Relaxed structures from a DFT study of cyclo[C(CHCH3)CHCHCHCHCH] adsorbed on Ru(0001)

They can include metastable forms and reference structures, such as a clean host or a free molecule. Learned potentials proposed many of the starting structures, and made any amorphous part.

A slab (C8H9Ru64), relaxed in rev-vdW-DF2 with the first 32 atoms held:
81
Lattice="10.8425 0 0 -5.4212 9.3898 0 0 0 22.5" pbc="T T F"
Ru 0 1.565 6
Ru 2.711 1.565 6
Ru 5.421 1.565 6
Ru 8.132 1.565 6
Ru -1.355 3.912 6
Ru 1.355 3.912 6
Ru 4.066 3.912 6
Ru 6.777 3.912 6
Ru -2.711 6.26 6
Ru 0 6.26 6
Ru 2.711 6.26 6
Ru 5.421 6.26 6
Ru -4.066 8.607 6
Ru -1.355 8.607 6
Ru 1.355 8.607 6
Ru 4.066 8.607 6
Ru 1.355 0.783 8.138
Ru 4.066 0.783 8.138
Ru 6.777 0.783 8.138
Ru 9.487 0.783 8.138
Ru 0 3.13 8.138
Ru 2.711 3.13 8.138
Ru 5.421 3.13 8.138
Ru 8.132 3.13 8.138
Ru -1.355 5.477 8.138
Ru 1.355 5.477 8.138
Ru 4.066 5.477 8.138
Ru 6.777 5.477 8.138
Ru -2.711 7.825 8.138
Ru 0 7.825 8.138
Ru 2.711 7.825 8.138
Ru 5.421 7.825 8.138
Ru 4.072 8.604 10.244
Ru 0.013 1.562 10.264
Ru 2.719 1.561 10.284
Ru 5.437 1.556 10.277
Ru 8.141 1.557 10.269
Ru -1.352 3.908 10.267
Ru 1.355 3.912 10.272
Ru 4.073 3.908 10.286
Ru 6.784 3.911 10.273
Ru 2.719 6.25 10.262
Ru -2.709 6.259 10.26
Ru 0.006 6.258 10.264
Ru 5.424 6.257 10.268
Ru -4.061 8.608 10.267
Ru -1.347 8.602 10.273
Ru 1.366 8.604 10.266
Ru 1.398 0.804 12.34
Ru 4.051 0.771 12.326
Ru 2.707 3.131 12.33
Ru 5.415 3.148 12.323
Ru 0.014 3.166 12.322
Ru 8.137 3.176 12.321
Ru 1.33 5.448 12.32
Ru 4.063 5.434 12.338
Ru -1.358 5.483 12.333
Ru 6.796 5.465 12.322
Ru -2.684 7.816 12.324
Ru -0.037 7.803 12.32
Ru 6.761 0.804 12.399
Ru 9.509 0.828 12.36
Ru 2.683 7.787 12.36
Ru 5.44 7.814 12.357
C 8.098 0.068 14.495
C 9.39 0.738 14.515
C 3.885 7.26 14.468
C 5.168 7.917 14.507
C 2.656 8 14.507
C 5.181 9.355 14.468
C 6.857 0.803 14.605
H 0.694 0.475 14.743
H 3.849 6.197 14.748
H 6.016 0.167 14.916
H 9.446 1.751 14.918
H 7.58 2.863 14.851
H 6.021 7.39 14.939
H 1.763 7.511 14.905
H 5.852 2.634 15.155
C 6.839 2.158 15.275
H 7.047 2.073 16.359

A slab (C8H9Ru64), relaxed in rev-vdW-DF2 with the first 32 atoms held:
81
Lattice="10.8425 0 0 -5.4212 9.3898 0 0 0 22.5" pbc="T T F"
Ru 0 1.565 6
Ru 2.711 1.565 6
Ru 5.421 1.565 6
Ru 8.132 1.565 6
Ru -1.355 3.912 6
Ru 1.355 3.912 6
Ru 4.066 3.912 6
Ru 6.777 3.912 6
Ru -2.711 6.26 6
Ru 0 6.26 6
Ru 2.711 6.26 6
Ru 5.421 6.26 6
Ru -4.066 8.607 6
Ru -1.355 8.607 6
Ru 1.355 8.607 6
Ru 4.066 8.607 6
Ru 1.355 0.783 8.138
Ru 4.066 0.783 8.138
Ru 6.777 0.783 8.138
Ru 9.487 0.783 8.138
Ru 0 3.13 8.138
Ru 2.711 3.13 8.138
Ru 5.421 3.13 8.138
Ru 8.132 3.13 8.138
Ru -1.355 5.477 8.138
Ru 1.355 5.477 8.138
Ru 4.066 5.477 8.138
Ru 6.777 5.477 8.138
Ru -2.711 7.825 8.138
Ru 0 7.825 8.138
Ru 2.711 7.825 8.138
Ru 5.421 7.825 8.138
Ru -2.697 6.247 10.248
Ru -4.06 8.614 10.248
Ru 0.007 1.557 10.265
Ru 2.713 1.562 10.278
Ru 5.424 1.556 10.274
Ru 8.141 1.563 10.272
Ru -1.353 3.911 10.265
Ru 1.362 3.909 10.262
Ru 4.068 3.916 10.27
Ru 6.775 3.905 10.264
Ru 2.723 6.248 10.272
Ru 0.005 6.251 10.276
Ru 5.426 6.257 10.274
Ru -1.351 8.605 10.259
Ru 1.357 8.601 10.276
Ru 4.066 8.6 10.262
Ru 1.358 0.818 12.332
Ru 4.077 0.788 12.321
Ru 6.78 0.778 12.329
Ru 9.462 0.806 12.318
Ru -0.008 3.128 12.33
Ru 2.693 3.106 12.325
Ru 5.421 3.082 12.315
Ru 8.142 3.095 12.319
Ru -1.319 5.453 12.332
Ru 1.332 5.478 12.326
Ru 0.016 7.821 12.321
Ru 2.67 7.845 12.317
Ru 4.041 5.448 12.415
Ru 6.798 5.428 12.38
Ru -2.709 7.824 12.351
Ru 5.39 7.865 12.383
C 6.514 5.448 14.539
C 5.214 6.107 14.52
C -3.125 6.222 14.489
C 5.193 7.568 14.524
C -3.134 7.666 14.488
C -4.431 8.315 14.478
C 3.981 5.382 14.64
H -2.189 5.721 14.767
H -4.47 9.373 14.768
H 4.713 3.336 14.929
H 6.577 4.429 14.925
H 3.13 6.021 14.913
H 4.29 8.054 14.902
H -2.297 8.189 14.96
H 2.963 3.531 15.095
C 3.93 4.022 15.295
H 4.042 4.109 16.393
